Relaxed structures: amorphous Co58Fe24B18

A learned potential made each cell by melting and quenching, and DFT then relaxed it at 0 K.

A cell of the glass, with its volume free (18 B, 58 Co and 24 Fe atoms), relaxed in r2SCAN:
100
Lattice="10.0469 0 0 0 10.0469 0 0 0 10.0469" pbc="T T T"
Co 2.608 2.832 0.128
Co 5.711 3.12 0.526
Co 0.521 1.607 0.556
Co 6.085 5.74 0.637
Fe 0.445 6.193 0.631
B 2.551 6.209 0.946
Co 6.287 0.907 1.05
B 1.712 4.531 1.045
Fe 8.059 4.259 1.073
B 5.644 7.62 1.072
Co 2.543 0.589 1.18
Co 8.725 0.435 1.532
Fe 3.754 4.488 1.452
Co 2.347 8.217 1.545
Fe 7.232 8.688 1.597
Fe 4.507 9.326 1.553
Co 8.276 6.525 1.664
Co 9.993 8.17 1.849
Co 4.253 2.19 2.126
B 0.166 4.553 2.103
Co 4.199 6.666 2.304
Co 9.473 2.645 2.415
Fe 1.871 2.769 2.5
Co 0.716 0.273 2.642
Fe 5.895 4.531 2.615
Co 7.123 2.384 2.663
Fe 1.891 5.639 2.779
B 7.216 0.325 2.864
Co 6.506 6.951 3.173
Co 8.386 4.683 3.369
Co 2.899 0.289 3.538
Co 9.861 6.395 3.524
Co 5.36 0.656 3.555
Co 1.65 8.165 3.73
Co 4.362 8.493 3.822
Co 9.223 8.737 3.839
B 0.491 1.856 4.026
Fe 3.433 4.116 3.975
B 4.939 5.865 4.027
Co 8.701 0.948 4.136
B 3.907 2.004 4.136
Co 0.564 3.952 4.337
Co 5.692 3.007 4.374
Co 6.889 9.057 4.376
Co 3.139 6.568 4.665
B 1.323 5.758 4.765
Fe 6.786 5.115 4.893
Co 1.035 0.015 5.109
Co 2.155 2.259 5.091
Co 8.223 3.065 5.147
Fe 8.064 7.243 5.238
B 3.979 0.669 5.348
Fe 5.516 7.26 5.573
B 5.212 9.384 5.595
Fe 6.497 1.079 5.682
Co 0.721 7.408 5.767
Co 4.707 4.914 5.855
Fe 9.264 5.337 5.856
Fe 3.037 8.759 5.948
Co 0.017 1.961 6.095
Fe 8.967 9.582 6.09
Co 4.143 2.595 6.19
Co 2.327 4.866 6.329
B 0.522 3.85 6.432
B 3.718 6.623 6.496
Fe 6.496 3.391 6.762
Co 2.386 0.902 7.141
Co 7.088 5.908 7.111
Co 6.876 8.927 7.077
Co 4.661 0.383 7.327
Co 8.057 1.343 7.362
Co 8.994 7.457 7.471
Co 1.017 9.034 7.476
Co 4.67 8.065 7.635
Co 8.903 3.578 7.763
Co 2.362 7.119 7.784
Co 0.583 5.455 7.863
Fe 1.646 3.022 7.959
Fe 4.825 5.735 7.996
B 9.161 9.329 8.199
Co 4.267 3.299 8.327
Co 0.068 1.121 8.37
Co 6.179 1.716 8.561
B 0.461 7.306 8.819
Co 6.685 4.275 8.864
Fe 8.602 5.711 9.095
Co 6.73 7.325 9.073
Co 3.015 9.208 9.12
B 1.998 1.012 9.19
Co 2.619 5.098 9.238
Co 7.806 0.008 9.42
Fe 5.571 9.338 9.4
Co 4.19 1.216 9.678
B 4.643 4.717 9.734
B 1.973 7.34 9.722
Co 8.191 2.286 9.895
Fe 0.171 3.782 9.896
Fe 4.104 7.14 9.893
Co 8.817 8.025 9.876
Fe 0.733 9.33 9.948

A cell of the glass, with its volume free (18 B, 58 Co and 24 Fe atoms), relaxed in r2SCAN:
100
Lattice="10.0503 0 0 0 10.0503 0 0 0 10.0503" pbc="T T T"
Co 5.481 8.003 0.142
Fe 5.906 0.659 0.183
Co 7.925 1.87 0.359
Co 6.152 3.437 0.467
Co 4.033 2.33 0.798
Co 2.493 4.961 0.821
Co 9.46 8.092 0.918
Co 3.751 9.978 0.935
Co 9.856 0.685 1.041
B 0.485 5.421 1.111
Co 4.978 5.494 1.118
Co 1.613 9.063 1.077
B 7.245 5.159 1.215
Fe 3.373 7.343 1.262
Fe 9.958 3.291 1.48
Fe 7.262 7.287 1.52
Co 1.988 1.923 1.971
B 3.188 3.619 2.148
Co 6.285 1.563 2.245
Co 7.85 9.797 2.22
B 8.578 1.736 2.278
Co 7.668 3.581 2.342
B 5.326 7.134 2.322
Co 9 5.529 2.375
Fe 1.198 6.969 2.372
Co 5.334 9.162 2.434
Co 5.192 3.519 2.761
Fe 0.376 9.557 2.923
Co 4.129 1.068 3.035
Co 3.685 5.398 3.101
Fe 1.334 4.381 3.198
Co 8.956 7.695 3.239
Co 6.414 5.612 3.265
Fe 2.814 9.102 3.258
Co 0.147 1.888 3.543
B 2.164 1.16 3.795
B 6.517 0.213 3.886
Co 6.795 8.043 3.855
B 0.137 5.993 4.001
Co 7.772 1.902 4.084
Co 3.221 2.97 4.055
Co 4.452 7.331 4.109
B 6.789 3.703 4.167
Fe 9.2 3.944 4.445
Co 2.193 6.566 4.456
Co 8.683 9.801 4.502
Co 5.516 1.973 4.801
Fe 8.283 6.106 4.95
Fe 0.356 7.934 4.971
Co 1.053 0.145 5.105
Co 5.046 4.468 5.097
Co 5.348 9.303 5.329
Co 3.45 0.801 5.451
Co 2.742 8.559 5.525
Fe 2.558 4.551 5.647
Co 6.087 6.499 5.645
Fe 1.563 2.383 5.666
Co 9.309 1.762 5.807
Co 0.461 5.543 5.965
Co 7.203 0.704 6.096
Fe 7.717 8.269 6.092
Co 7.339 3.349 6.188
Fe 3.841 6.609 6.459
Co 4.169 2.819 6.613
B 9.487 7.134 6.625
B 5.216 1.021 6.653
Co 9.657 9.572 6.776
Fe 9.826 3.652 7.209
B 3.84 4.685 7.229
Co 2.014 0.183 7.334
Fe 1.472 7.703 7.334
Co 4.078 8.836 7.316
Fe 5.837 4.803 7.431
Fe 8.036 5.701 7.369
B 0.458 1.469 7.458
Co 6.13 7.464 7.766
B 7.989 9.406 7.86
Co 2.062 2.842 7.962
Fe 2.032 5.31 7.955
Co 6.11 9.867 8.001
Fe 8.351 1.425 8.065
B 0.029 6.022 8.051
Fe 3.945 1.14 8.376
Co 6.068 2.413 8.379
Co 9.026 7.775 8.419
Co 8.064 3.803 8.948
Co 3.94 6.408 8.889
Fe 0.335 9.595 9.028
Fe 4.11 3.903 9.158
Co 2.731 8.681 9.154
B 4.593 9.427 9.211
Co 0.093 2.203 9.334
Co 0.537 4.44 9.416
Co 6.435 5.721 9.457
B 7.432 7.451 9.492
Co 2.036 1.074 9.775
Co 1.181 6.885 9.76
Co 7.879 9.46 9.865
B 2.036 3.105 10.043
Co 8.834 5.901 9.979

A cell of the glass, with its volume free (18 B, 58 Co and 24 Fe atoms), relaxed in r2SCAN:
100
Lattice="10.0547 0 0 0 10.0547 0 0 0 10.0547" pbc="T T T"
Co 6.159 1.52 0.039
Co 3.563 1.758 0.194
Co 0.196 6.578 0.416
Co 9.283 2.165 0.556
Fe 2.509 7.721 0.645
Fe 4.296 9.738 0.6
Fe 1.757 0.097 0.716
Fe 6.183 5.294 0.742
Fe 9.467 8.994 0.722
B 2.892 3.503 0.908
B 8.16 0.57 1.05
Co 4.798 7.565 0.97
Fe 6.703 9.229 1.046
B 7.2 3.092 1.101
Co 8.654 4.573 1.052
Co 7.974 7.088 1.182
Fe 3.606 5.387 1.352
Co 1.137 4.48 1.505
Co 5.116 3.094 1.624
B 5.377 1.031 1.866
Fe 1.411 2.182 1.939
B 1.577 6.451 1.959
B 2.979 9.073 2.194
Co 0.924 8.306 2.448
Co 9.726 0.605 2.458
Co 7.253 1.564 2.499
Fe 3.495 1.078 2.644
Co 6.066 6.938 2.701
B 1.612 0.171 2.815
Co 9.315 3.037 2.919
Co 7.104 4.178 2.855
Fe 9.613 5.822 2.937
Co 3.061 3.502 3.038
Co 3.304 7.156 3.049
Co 8.049 9.083 3.014
B 2.212 5.376 3.105
Fe 5.112 9.144 3.104
B 7.914 7.056 3.226
Co 4.929 4.921 3.268
Co 5.239 2.389 3.812
Co 1.006 4.174 4.201
Co 2.764 9.304 4.232
Co 1.404 1.635 4.28
B 4.3 0.637 4.502
B 8.911 4.306 4.494
Co 0.394 9.377 4.459
Co 8.824 1.018 4.553
Co 7.498 5.657 4.627
Co 1.39 7.052 4.591
Co 6.589 0.365 4.716
Co 9.096 7.586 4.668
Co 5.002 6.632 4.778
Co 7.399 2.875 4.865
Fe 3.02 5.348 5.032
Fe 6.786 8.045 5.018
B 3.321 7.531 5.29
Co 3.166 3.059 5.373
Co 5.474 4.164 5.529
Fe 9.848 2.837 5.714
Fe 9.957 5.647 5.809
Co 4.656 9.126 5.772
Co 5.224 1.638 6.039
Co 2.988 0.883 6.104
B 6.304 5.922 6.156
Co 0.545 0.543 6.322
Co 8.374 9.451 6.286
Co 0.15 8.093 6.632
Fe 2.342 8.822 6.669
Fe 8.052 4.292 6.816
Co 7.664 1.612 6.865
B 1.528 2.149 6.865
Co 7.854 6.923 6.91
Co 1.393 4.168 7.045
Co 2.37 6.499 7.002
Co 4.955 7.158 7.063
Co 3.942 4.744 7.207
Co 6.365 9.224 7.325
Co 5.817 2.936 7.73
Co 3.243 2.695 7.848
B 9.72 9.848 7.918
Co 9.737 2.092 8.037
Co 6.159 5.241 8.068
Co 0.243 6.302 8.092
Fe 4.603 0.809 8.224
Co 1.994 0.622 8.363
Co 3.838 8.576 8.622
Co 8.716 8.145 8.712
B 2.112 7.001 8.888
Co 1.03 8.609 8.943
Co 8.081 0.397 9.037
Fe 7.627 3.247 9.109
Fe 9.921 4.258 9.126
Fe 8.118 5.857 9.141
Fe 4.216 6.275 9.136
Co 6.357 7.572 9.123
B 5.968 9.631 9.231
Co 2.219 4.998 9.281
B 0.163 0.603 9.429
Fe 4.601 3.796 9.51
Fe 1.508 2.612 9.55

A cell of the glass, with its volume free (18 B, 58 Co and 24 Fe atoms), relaxed in r2SCAN:
100
Lattice="10.063 0 0 0 10.063 0 0 0 10.063" pbc="T T T"
Co 6.875 5.054 0.179
Fe 2.855 9.227 0.325
Fe 5.497 3.122 0.438
Co 5.165 8.318 0.502
Co 7.424 9.183 0.457
Co 9.098 5.862 0.668
Fe 1.107 6.837 0.895
Co 7.191 1.36 0.958
Co 4.782 5.837 1.009
Co 9.382 0.633 1.125
Fe 8.521 3.365 1.172
B 1.301 0.423 1.27
Fe 4.943 0.707 1.347
Co 1.235 2.474 1.266
B 9.002 8.014 1.254
Co 7.141 7.063 1.866
Fe 2.604 5.012 1.959
Co 3.125 7.408 2.047
Fe 3.776 2.875 2.086
Co 0.829 8.766 2.074
B 8.116 5.194 2.272
B 5.1 7.506 2.31
Co 2.785 0.679 2.44
Co 0.346 4.652 2.446
B 4.154 9.115 2.427
Co 6.243 9.278 2.723
Fe 6.112 4.766 2.785
Fe 6.16 2.369 2.921
B 9.948 2.705 2.855
Fe 9.377 6.828 2.895
B 4.342 5.975 3.019
Co 8.685 9.167 3.126
Co 8.319 1.421 3.178
Fe 0.564 0.739 3.357
Co 8.25 3.702 3.656
Co 1.386 6.814 3.661
Fe 1.935 2.941 3.789
B 7.55 7.795 3.8
Co 4.404 1.123 3.989
B 2.119 5.03 4.02
Co 5.782 7.03 4.047
Fe 2.506 8.847 3.994
Co 4.133 4.124 4.093
B 0.38 8.722 4.068
Co 7.75 5.868 4.306
Co 4.717 8.963 4.574
Fe 6.643 0.568 4.653
Co 0.102 5.059 4.859
Co 3.512 6.51 4.87
Fe 9.937 2.543 5.041
Co 2.082 0.817 5.147
B 7.892 2.21 5.17
Co 9.258 7.506 5.187
Co 6.033 2.939 5.45
Fe 8.992 0.277 5.627
Co 5.719 5.319 5.562
Co 7.162 8.602 5.668
Co 3.73 2.295 5.841
Co 2.427 4.518 5.87
B 1.762 2.651 6.007
Fe 8.067 4.348 6.016
Co 0.932 9.144 6.058
Fe 1.372 6.684 6.298
Co 3.104 8.445 6.341
B 4.43 4.035 6.364
Co 4.845 0.11 6.522
Fe 5.239 7.456 6.525
B 9.391 5.96 6.71
Co 6.871 1.043 6.978
Co 7.45 6.537 6.965
Co 8.594 2.467 7.165
Fe 0.407 4.127 7.19
Co 0.668 1.575 7.264
Co 9.189 8.151 7.449
Co 3.942 5.594 7.508
Co 6.189 4.46 7.749
Fe 2.865 0.567 7.804
Co 2.628 3.226 7.816
B 0.262 9.75 7.877
Fe 4.916 2.442 7.958
B 2.052 5.248 8.033
Co 6.743 8.841 8.025
Co 1.744 8.352 8.367
Co 4.213 8.594 8.413
Co 0.37 6.357 8.549
Fe 8.539 4.737 8.576
Co 8.537 0.414 8.742
Co 5.726 6.738 8.839
Co 7.194 2.625 9.008
Co 5.666 0.51 9.173
B 1.541 2.486 9.198
Co 9.581 2.513 9.328
B 4.949 4.941 9.268
Co 7.95 7.206 9.322
Co 1.031 0.61 9.447
Co 3.008 6.581 9.544
Co 9.894 8.649 9.729
Co 3.24 4.096 9.908
Fe 0.867 4.492 9.915
Co 3.3 1.667 9.985
